Relaxed point defects in Bi12SnO20 (I23)

Each is one defect in a periodic cell, named by the atoms that it adds and removes. Nearby atoms may have rearranged, and its site needn't be the most stable one. Unless it was free, the lattice is the bulk crystal's, which may come from another functional.

One interstitial N atom (Bi24NO40Sn2, charge +2, atomic moments summing to 0.8 μB), loosely relaxed in r2SCAN:
67
Lattice="0 0 -10.2601 0 10.2601 0 10.2601 0 0" pbc="T T T"
Sn 0.05 0.01 -10.215
O 3.756 7.827 -10.189
O 6.535 2.529 -10.084
Bi 8.426 6.94 -10.11
O 1.198 9.052 -9.17
O 2.777 5.172 -9.031
O 9.138 0.948 -8.938
O 7.672 5.21 -8.894
Bi 5.252 3.323 -8.453
Bi 4.921 6.958 -8.548
Bi 7.116 10.12 -8.472
Bi 3.497 10.258 -8.42
O 8.276 8.236 -8.275
N 0.777 3.396 -8.181
O 1.452 2.248 -8.069
O 0.102 6.34 -7.784
O 5.149 8.942 -7.806
O 5.003 1.39 -7.687
O 9.815 3.283 -7.551
Bi 1.992 5.307 -7.059
O 3.171 7.158 -7.134
Bi 10.16 8.272 -7.025
O 6.922 3.298 -6.916
Bi 8.214 5.087 -6.878
O 7.733 0.196 -6.497
Bi 10.137 1.378 -6.494
O 2.592 10.179 -6.528
O 3.94 4.035 -6.309
O 6.312 6.222 -6.304
O 8.915 7.645 -5.271
Bi 3.322 8.426 -5.272
Bi 6.85 1.845 -5.227
O 1.273 2.465 -5.152
Sn 5.159 5.076 -5.167
Bi 3.265 1.837 -5.01
O 8.867 2.406 -4.96
O 1.377 7.695 -5.02
Bi 6.977 8.392 -4.956
O 4.02 6.258 -4.068
O 6.286 3.938 -4.019
O 2.612 0.117 -3.786
O 7.733 10.066 -3.742
Bi 1.911 4.995 -3.452
Bi 8.5 5.247 -3.277
Bi 0.14 8.45 -3.316
O 3.239 3.216 -3.19
O 7.082 7.008 -3.214
Bi 10.179 1.791 -3.084
O 5.312 1.323 -2.58
O 10.18 6.497 -2.593
O 5.027 8.875 -2.605
O 0.218 3.79 -2.517
O 1.936 8.399 -1.975
O 8.34 1.919 -1.855
Bi 5.11 3.282 -1.897
Bi 5.275 6.916 -1.907
Bi 7.032 0.086 -1.792
Bi 3.366 10.123 -1.846
O 2.631 5.357 -1.5
O 7.773 4.959 -1.332
O 1.107 1.252 -1.063
O 9.162 9.144 -1.107
Bi 1.965 3.615 -0.226
Bi 1.785 7.116 -0.202
O 6.476 7.641 -0.155
O 3.816 2.634 -0.148
Bi 8.465 3.276 -0.073

One interstitial S atom (Bi24O40SSn2, charge -2), loosely relaxed in r2SCAN:
67
Lattice="0 0 -10.2601 0 10.2601 0 10.2601 0 0" pbc="T T T"
O 3.824 7.587 -10.2
Bi 1.852 3.23 -10.075
Bi 8.469 6.897 -10.133
O 9.445 0.908 -9.39
O 1.19 8.95 -9.077
O 7.664 5.284 -8.882
O 2.63 4.975 -8.846
Bi 3.351 0.101 -8.457
Bi 5.352 3.248 -8.502
Bi 7.071 10.025 -8.474
Bi 5.025 6.909 -8.367
O 2.036 1.927 -8.29
O 8.321 8.249 -8.333
S 7.818 2.434 -7.812
O 5.242 8.923 -7.833
O 4.985 1.348 -7.681
O 0.117 3.804 -7.654
O 0.029 6.471 -7.719
O 3.16 7.127 -7.17
Bi 0.218 1.759 -7.103
Bi 8.467 4.908 -6.982
Bi 10.079 8.42 -7.001
Bi 1.842 5.292 -6.899
O 2.625 10.127 -6.515
O 7.657 10.123 -6.441
O 6.298 3.917 -6.309
O 6.027 6.612 -6.167
O 3.599 4.096 -5.899
Bi 6.986 1.789 -5.337
O 8.864 7.641 -5.25
Bi 3.349 8.388 -5.305
O 1.317 2.405 -5.232
Sn 5.168 5.104 -5.137
Bi 3.328 1.889 -5.017
O 8.895 2.581 -4.973
O 1.391 7.699 -5.032
Bi 6.906 8.409 -4.945
O 4.016 6.282 -3.943
O 2.674 0.028 -3.81
O 7.759 10.209 -3.77
O 6.196 4.242 -3.626
Bi 10.156 1.791 -3.36
Bi 1.896 4.923 -3.338
Bi 8.396 5.239 -3.32
Bi 0.049 8.401 -3.339
O 3.111 3.048 -3.124
O 7.199 7.106 -3.102
O 5.278 1.388 -2.624
O 0.128 3.734 -2.618
O 10.215 6.446 -2.642
O 5.062 8.861 -2.548
O 8.348 1.939 -2.006
Bi 5.333 6.9 -1.866
Bi 3.37 10.215 -1.854
Bi 7.035 0.161 -1.827
Bi 4.981 3.34 -1.849
O 1.633 8.629 -1.611
O 2.562 5.208 -1.373
O 7.854 5.012 -1.315
O 9.095 9.084 -1.281
O 1.335 1.164 -1.186
Sn 0.293 9.99 -0.266
Bi 8.511 3.159 -0.218
O 6.462 2.591 -0.126
O 6.532 7.644 -0.107
O 3.801 2.509 -0.026
Bi 1.863 6.908 -0.042

One interstitial S atom (Bi24O40SSn2), loosely relaxed in r2SCAN:
67
Lattice="0 0 -10.2601 0 10.2601 0 10.2601 0 0" pbc="T T T"
O 3.825 7.772 -10.171
Bi 8.452 3.264 -10.14
O 6.489 2.592 -10.002
Bi 8.464 6.92 -10.027
O 1.186 9.122 -9.162
O 9.051 0.971 -9.134
O 2.706 5.142 -9.12
O 7.59 5.292 -8.832
Bi 4.972 3.181 -8.453
Bi 4.987 6.882 -8.504
Bi 7.003 10.109 -8.506
Bi 3.494 10.16 -8.402
S 1.388 2.616 -8.205
O 8.324 8.307 -8.22
O 2.887 2.078 -7.825
O 0.001 6.354 -7.847
O 5.209 1.209 -7.748
O 9.081 3.242 -7.721
O 5.244 8.834 -7.727
O 3.163 7.103 -7.174
Bi 1.916 5.248 -7.142
Bi 10.189 8.297 -7.052
Bi 8.235 5.017 -6.848
Bi 9.749 1.529 -6.682
O 7.668 0.389 -6.579
O 6.455 3.637 -6.557
O 2.667 10.003 -6.484
O 3.715 4.119 -6.17
O 6.261 6.395 -6.203
Sn 5.264 4.953 -5.262
Bi 3.413 8.297 -5.283
O 1.131 2.399 -5.172
O 8.981 7.739 -5.249
Bi 3.111 1.787 -5.149
Bi 6.702 1.834 -5.072
O 1.478 7.561 -4.956
O 8.701 2.519 -4.906
Bi 7.002 8.358 -4.939
O 4.139 6.112 -4.037
O 6.241 3.896 -3.873
O 2.664 0.047 -3.832
O 7.72 10.2 -3.776
Bi 2.085 5.037 -3.553
Bi 0.234 8.47 -3.339
Bi 10.087 1.83 -3.195
Bi 8.604 5.257 -3.194
O 7.169 7.106 -3.163
O 3.2 3.16 -3.131
O 5.388 1.36 -2.582
O 0.188 3.82 -2.637
O 10.253 6.534 -2.571
O 5.05 8.861 -2.61
O 1.992 8.428 -1.954
Bi 5.103 3.319 -1.912
Bi 5.356 6.921 -1.878
Bi 3.411 10.143 -1.889
Bi 7.115 0.127 -1.783
O 8.339 1.952 -1.797
O 2.727 5.46 -1.581
O 7.852 5.059 -1.254
O 9.217 9.181 -1.225
O 1.152 1.251 -1.15
Bi 1.895 3.495 -0.444
O 3.763 2.554 -0.193
Bi 1.871 7.042 -0.243
O 6.516 7.659 -0.078
Sn 0.075 0.028 -0.03

One interstitial S atom (Bi24O40SSn2, charge +2), loosely relaxed in r2SCAN:
67
Lattice="0 0 -10.2601 0 10.2601 0 10.2601 0 0" pbc="T T T"
Sn 10.179 0.006 -10.256
O 6.427 2.599 -10.174
Bi 8.378 6.903 -10.108
O 3.692 7.852 -10.124
O 8.765 0.978 -9.292
O 1.077 9.125 -9.151
O 2.674 5.218 -9.024
O 7.64 5.19 -8.898
Bi 4.822 6.948 -8.491
Bi 7.034 10.076 -8.467
Bi 3.431 0.034 -8.391
Bi 5.216 3.308 -8.444
O 8.259 8.231 -8.276
S 0.663 2.233 -8.194
O 2.171 2.513 -8.01
O 10.198 3.572 -7.982
O 5.008 1.358 -7.698
O 0.057 6.296 -7.748
O 4.992 8.913 -7.691
O 6.991 3.186 -7.09
Bi 1.929 5.193 -7.047
O 3.107 7.057 -7.042
Bi 10.11 8.228 -7.025
Bi 8.251 4.972 -6.91
O 7.797 0.145 -6.53
O 2.488 10.199 -6.508
O 3.991 4.078 -6.281
O 6.4 6.183 -6.296
Bi 0.107 1.003 -5.939
Bi 6.958 1.83 -5.304
Bi 3.277 8.432 -5.278
O 8.907 7.643 -5.219
O 1.384 2.528 -5.137
O 8.962 2.461 -5.092
Sn 5.178 5.135 -5.128
Bi 3.389 1.923 -4.956
O 1.36 7.681 -4.974
Bi 6.973 8.399 -4.982
O 6.372 3.97 -4.082
O 4.038 6.329 -4.041
O 2.609 0.214 -3.761
O 7.694 10.106 -3.786
Bi 1.898 5.089 -3.445
O 3.31 3.354 -3.267
Bi 8.468 5.332 -3.276
Bi 0.112 8.513 -3.301
O 7.036 7.042 -3.209
Bi 10.197 1.873 -2.956
O 5.285 1.382 -2.616
O 10.178 6.555 -2.57
O 5.026 8.948 -2.547
O 0.287 3.858 -2.426
O 1.935 8.448 -1.96
O 8.281 2.016 -1.941
Bi 5.155 3.343 -1.905
Bi 5.24 6.984 -1.861
Bi 6.984 0.136 -1.838
Bi 3.334 10.201 -1.825
O 2.6 5.403 -1.468
O 7.737 5.033 -1.337
O 9.137 9.115 -1.215
O 1.045 1.213 -1.092
O 3.781 2.713 -0.278
Bi 1.954 3.694 -0.215
Bi 1.72 7.184 -0.192
Bi 8.396 3.274 -0.075
O 6.434 7.655 -0.099

One interstitial S atom (Bi24O40SSn2, charge +4), loosely relaxed in r2SCAN:
67
Lattice="0 0 -10.2601 0 10.2601 0 10.2601 0 0" pbc="T T T"
Bi 1.829 3.246 -10.249
Bi 8.481 6.91 -10.117
O 6.554 7.824 -10.136
O 3.823 7.642 -10.024
O 9.1 1.106 -9.13
O 1.139 9.092 -9.109
O 2.601 4.964 -8.968
O 7.68 5.192 -8.933
Bi 3.293 0.173 -8.491
Bi 6.944 9.739 -8.482
O 1.919 1.919 -8.441
Bi 5.301 3.251 -8.437
O 8.456 8.224 -8.276
Bi 4.862 6.819 -8.18
O 0.159 6.387 -7.837
O 4.973 1.338 -7.69
O 10.119 3.769 -7.716
O 5.271 8.78 -7.522
Bi 0.148 8.38 -7.232
Bi 0.136 1.799 -7.051
O 7.077 3.235 -7.094
O 2.999 7.112 -7.069
Bi 8.425 5.002 -6.992
Bi 1.802 5.119 -7.036
O 2.46 10.201 -6.564
O 4.104 4.001 -6.495
O 7.774 0.077 -6.362
O 6.14 6.209 -6.018
O 1.396 2.599 -5.342
O 8.467 8.253 -5.291
Bi 3.058 8.501 -5.289
Bi 3.338 1.842 -5.186
Bi 6.877 2.167 -5.203
S 8.571 9.758 -5.162
O 8.922 2.582 -5.036
Sn 4.928 4.931 -4.954
O 1.172 7.711 -4.952
Bi 6.108 7.941 -4.616
O 6.47 4.021 -4.053
O 4.328 6.543 -3.953
O 7.685 10.131 -3.963
O 2.61 0.25 -3.781
O 3.664 3.658 -3.687
Bi 0.015 1.872 -3.403
Bi 1.827 5.196 -3.324
Bi 8.451 5.271 -3.26
O 7.137 7.002 -3.023
Bi 0.224 8.491 -3.019
O 5.39 1.482 -2.656
O 0.361 3.779 -2.616
O 10.25 6.475 -2.476
O 5.126 8.892 -2.453
O 8.47 1.994 -2.023
O 2.05 8.348 -1.892
Bi 5.079 3.416 -1.839
Bi 3.34 10.189 -1.846
Bi 7.007 0.46 -1.647
Bi 5.273 7.018 -1.503
O 2.688 5.276 -1.417
O 7.745 4.964 -1.328
O 1.222 1.082 -1.155
O 9.166 9.097 -1.093
O 3.752 2.51 -0.352
O 6.556 2.362 -0.079
Bi 8.492 3.255 -0.105
Bi 1.888 6.869 -0.113
Sn 0.029 0.027 0

One interstitial S atom (Bi24O40SSn2, charge -1, atomic moments summing to 0.8 μB), relaxed in r2SCAN:
67
Lattice="0 0 -10.2601 0 10.2601 0 10.2601 0 0" pbc="T T T"
Bi 8.448 6.957 -10.182
O 3.78 7.632 -10.156
Bi 1.805 3.226 -10.045
O 9.344 0.987 -9.309
O 1.11 8.994 -9.037
O 2.637 4.999 -8.858
O 7.761 5.295 -8.921
Bi 5.199 3.229 -8.548
Bi 3.294 0.04 -8.441
Bi 5.009 6.91 -8.42
Bi 7.009 10.059 -8.408
O 2.016 1.907 -8.303
O 8.317 8.261 -8.329
O 4.972 1.303 -7.772
S 7.8 2.463 -7.8
O 5.23 8.887 -7.773
O 0.073 6.494 -7.666
O 0.144 3.841 -7.634
O 3.193 7.129 -7.128
Bi 0.195 1.815 -7.031
Bi 8.545 5.067 -6.999
Bi 10.058 8.458 -7.006
Bi 1.916 5.277 -6.885
O 2.621 10.115 -6.474
O 6.471 3.736 -6.445
O 7.626 10.124 -6.388
O 3.792 4.027 -6.191
O 6.262 6.437 -6.23
Bi 3.36 8.369 -5.274
O 1.359 2.459 -5.223
Sn 5.27 4.996 -5.241
O 8.873 7.64 -5.225
Bi 7.007 1.721 -5.143
Bi 3.34 1.837 -5.003
O 8.941 2.484 -4.955
Bi 6.891 8.344 -4.958
O 1.417 7.679 -4.942
O 4.114 6.17 -4.066
O 2.636 0.077 -3.77
O 6.252 4.016 -3.783
O 7.69 10.153 -3.735
Bi 1.903 4.972 -3.351
Bi 10.22 1.815 -3.297
Bi 8.434 5.255 -3.327
Bi 0.059 8.434 -3.333
O 3.122 3.108 -3.178
O 7.149 7.07 -3.108
O 5.261 1.385 -2.625
O 0.145 3.782 -2.615
O 10.178 6.485 -2.61
O 4.967 8.832 -2.568
O 8.358 1.934 -1.995
Bi 4.984 3.358 -1.905
Bi 5.295 6.888 -1.886
Bi 7.033 0.19 -1.775
Bi 3.354 10.195 -1.817
O 1.612 8.654 -1.589
O 2.584 5.31 -1.408
O 7.798 5.035 -1.348
O 9.056 9.153 -1.243
O 1.288 1.203 -1.107
Bi 8.452 3.228 -0.193
Sn 0.21 10.067 -0.189
O 3.77 2.566 -0.073
O 6.42 2.623 -0.14
Bi 1.827 6.919 -0.056
O 6.481 7.633 -0.117

One interstitial S atom (Bi24O40SSn2, charge +1, atomic moments summing to 0.8 μB), loosely relaxed in r2SCAN:
67
Lattice="0 0 -10.2601 0 10.2601 0 10.2601 0 0" pbc="T T T"
O 3.81 7.775 -10.167
Bi 8.479 3.265 -10.146
O 6.52 2.59 -10.001
Bi 8.465 6.908 -10.03
O 2.712 5.151 -9.15
O 1.185 9.097 -9.172
O 9.074 0.973 -9.104
O 7.619 5.265 -8.828
Bi 5.027 3.197 -8.501
Bi 5.006 6.871 -8.532
Bi 7.012 10.118 -8.521
Bi 3.508 10.117 -8.407
S 1.336 2.594 -8.189
O 8.317 8.306 -8.218
O 2.807 2.119 -7.925
O 5.18 1.218 -7.793
O 0.03 6.357 -7.82
O 5.221 8.836 -7.753
O 9.161 3.241 -7.656
Bi 1.944 5.285 -7.186
O 3.16 7.094 -7.168
Bi 10.18 8.303 -7.049
Bi 8.24 5.012 -6.835
O 7.64 0.391 -6.58
Bi 9.707 1.488 -6.609
O 6.459 3.632 -6.572
O 2.688 10.028 -6.482
O 6.248 6.397 -6.217
O 3.675 4.125 -6.131
Sn 5.253 4.96 -5.278
Bi 3.4 8.311 -5.272
O 1.12 2.408 -5.164
O 8.977 7.732 -5.245
Bi 3.101 1.792 -5.11
Bi 6.673 1.833 -5.039
O 1.473 7.566 -4.961
O 8.687 2.495 -4.881
Bi 6.998 8.353 -4.942
O 4.129 6.104 -4.027
O 6.236 3.9 -3.896
O 2.669 0.054 -3.822
O 7.715 10.198 -3.779
Bi 2.088 5.036 -3.596
Bi 0.22 8.472 -3.346
Bi 10.11 1.821 -3.155
Bi 8.615 5.261 -3.182
O 7.159 7.083 -3.173
O 3.196 3.162 -3.121
O 5.395 1.365 -2.593
O 0.219 3.812 -2.59
O 10.257 6.536 -2.576
O 5.049 8.863 -2.612
O 1.991 8.434 -1.957
Bi 5.124 3.324 -1.922
Bi 5.351 6.921 -1.894
Bi 3.417 10.144 -1.875
Bi 7.115 0.118 -1.785
O 8.352 1.949 -1.785
O 2.685 5.418 -1.59
O 7.865 5.053 -1.242
O 9.207 9.178 -1.227
O 1.159 1.266 -1.102
Bi 1.936 3.555 -0.494
O 3.792 2.594 -0.213
Bi 1.846 7.073 -0.241
O 6.508 7.63 -0.069
Sn 0.066 0.013 -0.028

One interstitial S atom (Bi24O40SSn2, charge +3, atomic moments summing to 0.8 μB), loosely relaxed in r2SCAN:
67
Lattice="0 0 -10.2601 0 10.2601 0 10.2601 0 0" pbc="T T T"
Bi 1.848 3.287 -10.197
O 3.797 7.632 -10.151
O 6.533 2.514 -10.131
Bi 8.432 6.9 -10.111
O 1.132 9.137 -9.214
O 9.136 1.122 -9.083
O 2.566 5.039 -8.976
O 7.615 5.278 -8.846
Bi 6.948 10.087 -8.559
Bi 3.32 0.277 -8.503
O 8.456 8.429 -8.494
Bi 5.303 3.382 -8.377
O 1.946 2.031 -8.344
Bi 4.888 6.972 -8.335
O 0.101 6.452 -7.9
O 4.992 1.426 -7.681
O 5.23 8.931 -7.7
O 10.117 3.826 -7.64
Bi 0.106 8.471 -7.38
O 2.965 7.226 -7.2
Bi 0.195 1.867 -6.971
O 7.071 3.268 -6.994
Bi 1.787 5.26 -7.041
Bi 8.398 5.054 -6.939
O 2.444 10.258 -6.584
O 7.932 0.173 -6.361
O 4.016 4.022 -6.418
O 6.179 6.162 -5.989
O 8.452 8.225 -5.427
Bi 3.057 8.522 -5.378
O 1.391 2.629 -5.23
S 8.675 9.72 -5.219
Bi 3.334 1.881 -5.134
Bi 6.898 2.115 -5.145
O 1.192 7.687 -5.028
O 8.897 2.618 -4.864
Sn 4.931 4.908 -4.915
Bi 6.142 7.918 -4.685
O 6.446 3.969 -4.005
O 4.3 6.559 -4.016
O 7.83 10.081 -4.002
O 2.627 0.232 -3.772
O 3.672 3.629 -3.622
Bi 10.238 1.784 -3.272
Bi 1.81 5.065 -3.336
Bi 8.443 5.198 -3.271
O 7.116 6.949 -3.071
Bi 0.251 8.412 -3.109
O 5.39 1.341 -2.493
O 0.33 3.711 -2.534
O 10.248 6.42 -2.515
O 5.118 8.808 -2.482
O 2.06 8.293 -1.97
Bi 3.365 10.132 -1.844
O 8.558 1.72 -1.735
Bi 5.187 3.273 -1.714
Bi 7.003 0.027 -1.622
Bi 5.203 6.871 -1.618
O 7.714 4.826 -1.372
O 2.64 5.246 -1.42
O 1.252 1.088 -1.145
O 9.168 9.048 -1.15
O 3.785 2.537 -0.182
Bi 1.839 6.88 -0.174
Sn 10.221 0.057 -0.074
Bi 8.511 3.198 -0.062
O 6.475 7.661 -0.012

One interstitial Ni atom (Bi24NiO40Sn2, charge +2, atomic moments summing to 1.9 μB), loosely relaxed in r2SCAN:
67
Lattice="0 0 -10.2601 0 10.2601 0 10.2601 0 0" pbc="T T T"
Sn 10.247 0.002 -10.259
O 6.507 2.582 -10.162
Bi 8.47 6.974 -10.163
O 3.802 7.67 -10.17
Bi 1.846 3.314 -10.109
O 9.14 1.129 -9.078
O 1.166 9.132 -9.145
O 2.593 5.028 -8.907
O 7.747 5.264 -8.912
Bi 6.995 10.075 -8.488
Bi 3.352 0.191 -8.448
Bi 5.276 3.349 -8.449
Bi 4.972 6.954 -8.435
O 8.429 8.376 -8.391
O 2.021 2.004 -8.294
O 5.056 1.404 -7.693
O 0.138 6.441 -7.706
O 5.25 8.907 -7.744
O 10.153 3.767 -7.648
O 3.162 7.098 -7.102
Bi 0.017 8.433 -7.132
Bi 0.235 1.814 -7.022
O 7.073 3.289 -7.042
Bi 8.467 5.046 -6.974
Bi 1.896 5.252 -6.944
O 7.477 0.16 -6.482
O 2.567 10.16 -6.514
O 4.049 4.007 -6.276
O 6.337 6.309 -6.225
Bi 6.709 1.98 -5.349
O 8.836 8.294 -5.275
Bi 3.273 8.424 -5.3
O 1.328 2.569 -5.226
Ni 8.85 0 -5.134
Sn 5.182 5.132 -5.128
Bi 3.276 1.839 -4.965
O 8.841 1.964 -4.99
O 1.325 7.691 -5.039
Bi 6.705 8.28 -4.918
O 6.34 3.952 -4.039
O 4.045 6.259 -3.984
O 2.571 0.102 -3.753
O 7.477 10.1 -3.782
Bi 1.901 5.006 -3.32
Bi 8.466 5.213 -3.297
O 3.169 3.167 -3.167
O 7.068 6.964 -3.231
Bi 0.232 8.444 -3.242
Bi 0.014 1.827 -3.128
O 0.142 3.819 -2.559
O 10.146 6.494 -2.615
O 5.061 8.856 -2.571
O 5.247 1.352 -2.519
O 2.02 8.256 -1.972
O 8.425 1.885 -1.877
Bi 6.992 0.182 -1.777
Bi 4.976 3.305 -1.823
Bi 5.279 6.91 -1.815
Bi 3.355 10.069 -1.819
O 7.747 4.995 -1.358
O 2.593 5.233 -1.354
O 9.146 9.135 -1.181
O 1.163 1.135 -1.115
Bi 1.849 6.945 -0.155
O 3.797 2.589 -0.094
Bi 8.466 3.287 -0.104
O 6.512 7.679 -0.109

One interstitial Ni atom (Bi24NiO40Sn2, charge +4), loosely relaxed in r2SCAN:
67
Lattice="0 0 -10.2601 0 10.2601 0 10.2601 0 0" pbc="T T T"
Sn 10.13 0.102 -10.21
Bi 8.402 6.953 -10.157
Bi 1.901 3.419 -10.106
O 3.724 7.734 -10.008
O 8.837 1.194 -9.077
O 7.814 5.155 -8.977
O 1.043 9.389 -8.987
O 2.603 5.063 -8.848
Bi 5.286 3.161 -8.565
Bi 6.906 9.887 -8.637
Bi 3.461 10.188 -8.494
Bi 4.971 6.835 -8.392
O 2.301 2.019 -8.341
O 8.261 8.153 -8.207
O 5.16 1.183 -7.932
O 9.879 3.257 -7.723
O 0.116 6.298 -7.586
O 5.216 8.806 -7.649
Ni 8.731 1.857 -7.288
O 7.232 2.956 -7.322
Bi 8.542 4.921 -7.022
Bi 0.951 1.409 -6.882
O 3.209 7.025 -6.939
Bi 10.063 8.278 -6.936
O 7.776 0.34 -6.774
Bi 2.037 5.209 -6.836
O 2.639 10.203 -6.516
O 4.041 4.034 -6.263
O 6.372 6.255 -6.245
O 8.839 2.319 -5.44
Bi 6.818 1.717 -5.177
O 1.525 2.551 -5.241
Bi 3.318 8.382 -5.152
Sn 5.185 5.154 -5.118
O 8.903 7.692 -5.134
Bi 6.9 8.281 -5.025
O 1.362 7.72 -4.875
Bi 3.499 1.928 -4.677
O 6.291 3.887 -4.07
O 4.034 6.336 -4.015
O 7.517 10.21 -3.885
O 2.514 0.211 -3.699
Bi 8.418 5.361 -3.354
Bi 1.784 5.11 -3.254
Bi 10.124 1.838 -3.207
O 6.943 7.094 -3.215
Bi 0.11 8.497 -3.246
O 3.128 3.308 -3.068
O 0.04 3.851 -2.68
O 5.16 1.478 -2.642
O 10.084 6.554 -2.515
O 4.887 8.973 -2.499
O 8.227 2.031 -2.131
Bi 6.897 0.251 -1.886
Bi 5.082 3.442 -1.866
Bi 5.183 7.015 -1.809
O 1.867 8.399 -1.826
Bi 3.211 10.164 -1.75
O 7.67 5.098 -1.408
O 2.445 5.345 -1.27
O 0.864 1.271 -1.199
O 8.926 9.247 -1.016
Bi 8.453 3.387 -0.255
O 6.488 2.643 -0.072
O 3.861 2.74 -0.126
Bi 1.767 7.048 -0.049
O 6.417 7.629 -0.024

One interstitial Ni atom (Bi24NiO40Sn2), loosely relaxed in r2SCAN:
67
Lattice="0 0 -10.2601 0 10.2601 0 10.2601 0 0" pbc="T T T"
Bi 1.852 3.282 -10.176
O 6.539 2.566 -10.132
Bi 8.483 6.961 -10.104
O 3.806 7.702 -10.093
O 9.231 1.164 -9.209
O 1.234 9.145 -9.057
O 2.575 4.996 -8.908
O 7.742 5.258 -8.917
Bi 5.268 3.356 -8.484
Bi 7.075 10.14 -8.504
Bi 3.349 0.15 -8.442
O 1.972 1.916 -8.397
Bi 5.047 6.991 -8.378
O 8.308 8.316 -8.286
O 5.068 1.411 -7.73
O 10.16 3.776 -7.735
O 0.142 6.496 -7.724
O 5.359 8.945 -7.663
Bi 0.152 1.794 -7.089
O 6.997 3.376 -7.076
O 3.232 7.072 -7.071
Bi 8.499 5.036 -6.963
Bi 1.874 5.274 -6.96
Bi 10.082 8.396 -6.86
O 8.051 0.651 -6.792
O 2.633 10.177 -6.489
O 3.965 4.011 -6.282
O 6.225 6.269 -6.245
Bi 6.833 2.115 -5.338
O 8.807 7.435 -5.309
Bi 3.28 8.432 -5.258
O 1.328 2.541 -5.231
Sn 5.069 5.14 -5.111
Ni 8.259 10.255 -5.107
Bi 3.289 1.849 -4.992
O 8.812 2.851 -4.952
O 1.324 7.726 -5.027
Bi 6.814 8.138 -4.954
O 6.227 3.964 -4.029
O 3.935 6.262 -3.963
O 2.627 0.094 -3.774
Bi 10.072 1.859 -3.418
O 7.977 9.553 -3.447
Bi 1.855 4.992 -3.29
Bi 8.479 5.212 -3.33
O 6.9 6.812 -3.265
O 3.231 3.208 -3.185
Bi 0.116 8.472 -3.184
O 5.337 1.312 -2.601
O 0.121 3.762 -2.542
O 10.118 6.494 -2.537
O 5.043 8.846 -2.526
O 8.293 1.918 -1.988
Bi 5.059 3.268 -1.878
Bi 5.234 6.901 -1.781
O 1.928 8.371 -1.843
Bi 3.328 10.125 -1.815
Bi 7.036 0.103 -1.74
O 7.734 4.996 -1.37
O 2.55 5.284 -1.342
O 1.232 1.136 -1.206
O 9.217 9.113 -1.055
O 3.813 2.577 -0.16
Bi 8.49 3.281 -0.192
O 6.541 7.691 -0.16
Bi 1.841 7.003 -0.063
Sn 0.157 0.004 -0.008

One interstitial Ni atom (Bi24NiO40Sn2, charge -2), loosely relaxed in r2SCAN:
67
Lattice="0 0 -10.2601 0 10.2601 0 10.2601 0 0" pbc="T T T"
Sn 10.257 0.008 -10.257
O 6.5 2.586 -10.171
Bi 1.808 3.25 -10.098
Bi 8.466 6.997 -10.061
O 3.775 7.676 -10.109
O 9.087 1.096 -9.104
O 1.175 9.147 -9.142
O 2.578 4.971 -8.895
O 7.702 5.275 -8.906
Bi 3.287 0.131 -8.477
Bi 6.996 10.096 -8.45
O 1.962 1.882 -8.37
Bi 5.285 3.315 -8.429
Bi 4.982 6.916 -8.401
O 8.357 8.357 -8.297
O 4.999 1.371 -7.727
O 10.176 3.788 -7.702
O 0.089 6.411 -7.708
O 5.272 8.861 -7.686
O 7.066 3.215 -7.097
Bi 8.523 5.02 -6.97
Bi 1.763 5.219 -6.975
O 3.211 7.026 -7.05
Bi 0.135 1.737 -6.893
Bi 10.224 8.498 -6.847
O 7.617 0.171 -6.467
O 2.569 10.122 -6.522
O 4.027 3.933 -6.263
O 6.216 6.283 -6.263
Bi 6.947 2.004 -5.272
O 1.416 2.585 -5.272
O 8.903 7.485 -5.254
Bi 3.353 8.405 -5.316
Sn 5.088 5.135 -5.131
Ni 9.132 10.258 -5.091
Bi 3.354 1.855 -4.951
O 8.916 2.781 -5.019
O 1.407 7.68 -5.016
Bi 6.933 8.257 -4.999
O 6.221 3.988 -4.004
O 4.029 6.332 -3.99
O 7.591 10.095 -3.802
O 2.58 0.128 -3.745
Bi 10.243 1.766 -3.404
Bi 0.155 8.528 -3.363
Bi 1.761 5.039 -3.286
Bi 8.519 5.242 -3.307
O 3.194 3.213 -3.203
O 7.062 7.045 -3.178
O 5.282 1.403 -2.574
O 0.075 3.86 -2.555
O 10.177 6.476 -2.578
O 5.008 8.889 -2.531
O 8.376 1.894 -1.965
Bi 4.976 3.344 -1.859
O 1.994 8.35 -1.911
Bi 7.004 0.165 -1.809
Bi 5.294 6.94 -1.839
Bi 3.3 10.115 -1.791
O 7.693 4.989 -1.373
O 2.574 5.283 -1.368
O 9.098 9.169 -1.153
O 1.169 1.114 -1.13
Bi 8.459 3.275 -0.208
Bi 1.817 7.003 -0.165
O 3.774 2.592 -0.141
O 6.508 7.687 -0.106
